Relaxed structures from a DFT study of the aqueous equilibrium [Cu(C2H4NO2)(H2O)] ⇌ [Cu(C2H4NO2)(OH)]⁻ + H⁺; ligand, in any protonation state: glycinate

They can include metastable forms and fragments. Learned potentials proposed many of the starting structures.

A dissolved species (2 C, 1 Cu, 6 H, 1 N and 3 O atoms, singlet), relaxed in B3LYP-D4 in a continuum of water:
13
pbc="F F F"
Cu -0.679 1.024 0.119
N -0.753 -0.926 0.417
C 0.59 -1.523 0.285
C 1.511 -0.75 -0.673
O 1.193 0.44 -0.975
O 2.545 -1.344 -1.064
H -1.377 -1.313 -0.297
H -1.166 -1.187 1.315
H 0.539 -2.574 -0.038
H 1.08 -1.504 1.271
O -0.97 2.965 0.11
H -0.622 3.429 -0.67
H -1.89 3.262 0.203

A dissolved species (2 C, 1 Cu, 8 H, 1 N and 4 O atoms, singlet), relaxed in B3LYP-D4 in a continuum of water:
16
pbc="F F F"
Cu 0.035 -0.69 1.148
N 1.321 0.318 0.073
C 1.233 0.216 -1.4
C 0.002 0.895 -2.011
O -0.167 0.716 -3.243
O -0.734 1.61 -1.269
H 2.263 0.034 0.357
H 1.245 1.305 0.339
H 2.115 0.686 -1.869
H 1.235 -0.844 -1.692
O -1.945 0.525 0.872
O -0.806 -1.989 2.375
H -2.033 1.178 1.582
H -1.553 1.02 0.107
H -1.766 -2.088 2.26
H -0.446 -2.891 2.372

A dissolved species (2 C, 1 Cu, 10 H, 1 N and 5 O atoms, singlet), relaxed in B3LYP-D4 in a continuum of water:
19
pbc="F F F"
Cu -0.956 -0.096 -0.763
N 0.934 -0.389 -1.283
C 1.816 -0.792 -0.165
C 1.786 0.247 0.964
O 1.688 -0.176 2.147
O 1.851 1.464 0.629
H 1.289 0.482 -1.688
H 1.007 -1.085 -2.029
H 1.489 -1.767 0.214
H 2.864 -0.887 -0.504
O -2.968 -0.043 -0.91
O -1.104 -0.775 1.573
O -0.775 2.183 0.079
H -0.821 2.787 -0.678
H -0.207 -0.703 1.958
H -3.405 -0.024 -0.042
H -3.365 -0.795 -1.378
H 0.185 2.093 0.272
H -1.308 -1.722 1.602

A dissolved species (2 C, 1 Cu, 8 H, 1 N and 4 O atoms, singlet), relaxed in B3LYP-D4 in a continuum of water:
16
pbc="F F F"
Cu -0.101 1.256 0.356
N -0.889 -0.453 0.89
C 0.002 -1.63 0.995
C 0.534 -2.145 -0.348
O 0.058 -1.666 -1.419
O 1.399 -3.053 -0.282
H -1.351 -0.321 1.794
H -1.642 -0.669 0.229
H -0.534 -2.474 1.463
H 0.854 -1.385 1.644
O 0.669 3.076 0.365
O 0.316 0.961 -1.922
H -0.436 1.283 -2.443
H 0.638 3.533 -0.493
H 0.177 -0.018 -1.84
H 0.307 3.704 1.011

A dissolved species (2 C, 1 Cu, 6 H, 1 N and 3 O atoms, singlet), relaxed in B3LYP-D4 in a continuum of water:
13
pbc="F F F"
Cu 1.528 -1.947 -0.872
N -1.541 0.735 1.063
C -0.59 1.505 0.218
C 0.453 0.612 -0.448
O 0.361 -0.636 -0.18
O 1.291 1.154 -1.18
H -2.06 0.038 0.512
H -2.231 1.36 1.504
H -1.166 2.037 -0.55
H -0.087 2.245 0.855
O 2.668 -3.23 -1.546
H 2.431 -4.099 -1.19
H -1.056 0.225 1.814

A dissolved species with 12 outer waters (2 C, 1 Cu, 30 H, 1 N and 15 O atoms, singlet), relaxed in B3LYP-D4 in a continuum of water:
49
pbc="F F F"
Cu -0.943 0.17 1.397
N -0.923 -1.784 1.349
C 0.442 -2.337 1.298
C 1.417 -1.457 0.516
O 1.056 -0.281 0.219
O 2.537 -1.953 0.223
H -1.429 -2.046 0.489
H -1.434 -2.212 2.123
H 0.456 -3.347 0.859
H 0.838 -2.422 2.322
O -1.172 2.084 1.549
H -0.821 2.552 0.726
H -2.14 2.322 1.616
O 1.99 0.278 -3.482
H 2.666 -0.327 -3.078
H 2.221 0.359 -4.419
O -0.356 -0.328 -2.192
H 0.395 -0.18 -2.815
H 0.069 -0.267 -1.309
O 0.528 2.68 3.649
H -0.141 2.532 2.941
H 0.012 2.836 4.455
O 1.957 0.298 3.716
H 1.424 1.128 3.704
H 1.348 -0.386 3.4
O -4.017 0.66 -0.45
H -3.617 -0.163 -0.125
H -3.358 1.019 -1.094
O 2.071 1.88 -1.118
H 1.842 1.079 -0.59
H 2.08 1.544 -2.037
O 3.762 -1.246 -2.106
H 3.327 -1.47 -1.242
H 3.999 -2.101 -2.496
O 3.363 -4.44 1.014
H 3.016 -3.559 0.728
H 2.815 -5.084 0.541
O -2.116 1.701 -2.145
H -1.474 0.947 -2.256
H -2.403 1.939 -3.04
O -2.085 -2.351 -1.399
H -2.978 -1.993 -1.513
H -1.493 -1.678 -1.804
O -3.8 2.538 1.524
H -3.978 1.836 0.847
H -4.265 2.249 2.324
O -0.303 3.213 -0.667
H 0.563 2.776 -0.87
H -0.945 2.791 -1.282

A dissolved species with 12 outer waters (2 C, 1 Cu, 34 H, 1 N and 17 O atoms, singlet), relaxed in B3LYP-D4 in a continuum of water:
55
pbc="F F F"
Cu 0.169 -1.128 -0.762
N 2.04 -1.236 -1.463
C 3.083 -1.576 -0.466
C 3.034 -0.605 0.719
O 2.667 -1.051 1.843
O 3.357 0.598 0.498
H 2.282 -0.351 -1.919
H 2.071 -1.936 -2.207
H 2.906 -2.598 -0.111
H 4.089 -1.525 -0.916
O -1.832 -1.37 -1.212
O 0.337 -2.488 1.171
O -0.225 0.706 0.575
H 0.069 1.517 0.088
H 1.078 -2.047 1.634
H -2.332 -0.827 -0.546
H -2.131 -2.297 -1.048
H 0.204 0.724 1.46
H -0.489 -2.339 1.677
O -2.829 0.16 0.774
H -3.368 0.903 0.407
H -1.897 0.502 0.786
O 2.875 1.79 -1.875
H 3.583 2.386 -2.163
H 3.186 1.391 -1.022
O -2.313 -2.26 2.015
H -2.648 -1.386 1.711
H -2.695 -2.404 2.894
O 0.073 -4.729 -0.457
H 0.334 -3.983 0.126
H -0.895 -4.611 -0.513
O -1.842 0.132 -3.51
H -1.905 -0.498 -2.755
H -2.646 -0.013 -4.031
O 0.525 2.843 -0.92
H 1.358 2.523 -1.342
H 0.815 3.544 -0.286
O 2.809 2.595 2.287
H 3.067 1.89 1.639
H 2.122 2.142 2.814
O 0.97 0.63 3.08
H 1.648 -0.024 2.767
H 0.476 0.19 3.787
O -3.988 2.34 -0.427
H -3.256 2.458 -1.09
H -4.784 2.179 -0.956
O -1.934 2.59 -2.199
H -1.06 2.702 -1.76
H -1.878 1.733 -2.682
O 1.548 4.59 0.929
H 0.904 4.991 1.533
H 2.008 3.892 1.467
O -2.61 -3.809 -0.261
H -3.503 -4.154 -0.413
H -2.626 -3.394 0.634

A dissolved species (2 C, 1 Cu, 5 H, 1 N and 3 O atoms, charge -1, singlet), relaxed in B3LYP-D4 in a continuum of water:
12
pbc="F F F"
Cu 1.709 0.461 -0.09
N -0.126 1.001 -0.347
C -1.158 0.246 0.397
C -1.262 -1.227 -0.022
O -0.662 -1.599 -1.064
O -1.983 -1.955 0.714
H -0.334 0.944 -1.349
H -0.212 1.993 -0.108
H -2.153 0.698 0.239
H -0.94 0.301 1.472
O 3.487 0.036 0.182
H 3.635 -0.898 -0.023

A dissolved species (2 C, 1 Cu, 5 H, 1 N and 3 O atoms, charge -1, singlet), relaxed in B3LYP-D4 in a continuum of water:
12
pbc="F F F"
Cu -0.128 1.395 0.992
N 0.254 0.607 -0.727
C -0.232 -0.772 -0.955
C 0.407 -1.812 -0.026
O -0.104 -2.965 -0.065
O 1.393 -1.467 0.678
H 1.27 0.627 -0.864
H -0.13 1.213 -1.459
H -0.018 -1.088 -1.991
H -1.322 -0.795 -0.824
O -0.46 2.108 2.664
H -0.931 2.95 2.579

A dissolved species (2 C, 1 Cu, 5 H, 1 N and 3 O atoms, charge -1, singlet), relaxed in B3LYP-D4 in a continuum of water:
12
pbc="F F F"
Cu -1.061 -0.055 1.232
N -0.374 -0.91 -0.371
C 0.9 -0.355 -0.873
C 0.94 1.18 -0.897
O 0.018 1.817 -0.321
O 1.929 1.692 -1.489
H -0.266 -1.919 -0.234
H -1.093 -0.813 -1.096
H 1.123 -0.726 -1.886
H 1.713 -0.694 -0.213
O -1.738 0.729 2.775
H -2.091 0.054 3.372

A dissolved species (2 C, 1 Cu, 5 H, 1 N and 3 O atoms, charge -1, singlet), relaxed in B3LYP-D4 in a continuum of water:
12
pbc="F F F"
Cu -1.292 0.169 1.129
N -0.136 -0.981 0.098
C 1.092 -0.371 -0.457
C 0.818 0.735 -1.484
O 1.82 1.42 -1.832
O -0.353 0.867 -1.928
H 0.131 -1.785 0.674
H -0.688 -1.371 -0.674
H 1.692 0.042 0.366
H 1.708 -1.136 -0.961
O -2.42 1.299 2.06
H -2.372 1.11 3.008

A dissolved species with 12 outer waters (2 C, 1 Cu, 29 H, 1 N and 15 O atoms, charge -1, singlet), relaxed in B3LYP-D4 in a continuum of water:
48
pbc="F F F"
Cu -0.5 -1.05 0.877
N -0.074 -2.26 -0.581
C 0.856 -1.726 -1.591
C 0.634 -0.252 -1.917
O -0.228 0.398 -1.261
O 1.371 0.239 -2.817
H 0.286 -3.155 -0.241
H -0.982 -2.474 -1.018
H 0.805 -2.298 -2.531
H 1.886 -1.813 -1.213
O -1.036 0.102 2.258
H -1.013 -0.325 3.127
O 1.439 2.946 -3.242
H 2.381 3.148 -3.35
H 1.405 1.963 -3.114
O -3.457 0.679 1.493
H -3.699 1.568 1.79
H -2.523 0.499 1.849
O -4.914 -1.501 2.19
H -4.432 -0.657 1.993
H -5.02 -1.512 3.153
O -3.021 -2.62 -1.443
H -3.121 -2.934 -0.516
H -3.073 -1.638 -1.373
O 3.277 2.317 0.133
H 2.338 2.525 -0.078
H 3.241 1.965 1.051
O 0.34 2.37 2.303
H 0.41 2.659 1.374
H -0.194 1.52 2.276
O -3.209 -3.425 1.239
H -3.812 -2.745 1.633
H -2.332 -3.211 1.595
O 0.6 2.885 -0.563
H 0.237 1.992 -0.788
H 0.888 3.211 -1.443
O 3.979 0.483 -1.78
H 3.124 0.338 -2.238
H 3.757 1.145 -1.077
O 2.842 1.406 2.736
H 3.284 1.947 3.407
H 1.921 1.777 2.669
O -2.992 0.162 -1.209
H -3.212 0.391 -0.277
H -2.015 0.25 -1.253
O 4.509 -1.803 -0.346
H 4.727 -2.488 -0.995
H 4.32 -0.996 -0.888

A dissolved species with 12 outer waters (2 C, 1 Cu, 31 H, 1 N and 16 O atoms, charge -1, singlet), relaxed in B3LYP-D4 in a continuum of water:
51
pbc="F F F"
Cu 0.419 0.635 2.056
N 0.475 2.274 1.004
C -0.668 2.61 0.128
C -0.814 1.708 -1.095
O 0.193 1.093 -1.543
O -1.961 1.668 -1.622
H 0.582 3.038 1.677
H 1.341 2.287 0.451
H -1.598 2.576 0.711
H -0.564 3.638 -0.264
O 0.39 -0.771 3.317
O 0.81 -1.007 0.104
H 0.141 -0.44 4.192
H 0.248 -1.811 -0.007
H 0.576 -0.366 -0.599
O -5.701 3.935 -0.297
H -5.186 3.088 -0.283
H -5.704 4.204 -1.227
O -5.26 -0.518 -1.715
H -5.959 -0.233 -2.322
H -4.437 -0.539 -2.265
O -1.081 -2.886 2.776
H -0.796 -3.573 3.396
H -0.521 -2.077 3.001
O -0.434 -3.46 0.168
H -0.686 -3.329 1.115
H 0.439 -3.914 0.203
O 2.769 1.986 -1.119
H 1.898 1.571 -1.318
H 3.372 1.263 -0.825
O 2.172 -4.52 0.346
H 2.643 -3.658 0.459
H 2.518 -4.892 -0.479
O 2.809 -1.814 3.472
H 2.708 -2.695 3.863
H 1.877 -1.427 3.447
O 4.62 0.123 -0.243
H 5.169 -0.207 -0.97
H 4.182 -0.682 0.135
O -4.281 1.602 -0.157
H -4.723 0.87 -0.644
H -3.419 1.705 -0.628
O -2.838 -0.475 -3.015
H -2.435 0.323 -2.58
H -2.86 -0.264 -3.96
O 3.207 -1.986 0.768
H 3.151 -1.941 1.757
H 2.349 -1.583 0.47
O 3.755 3.334 -3.284
H 3.396 2.815 -2.521
H 3.718 2.724 -4.035
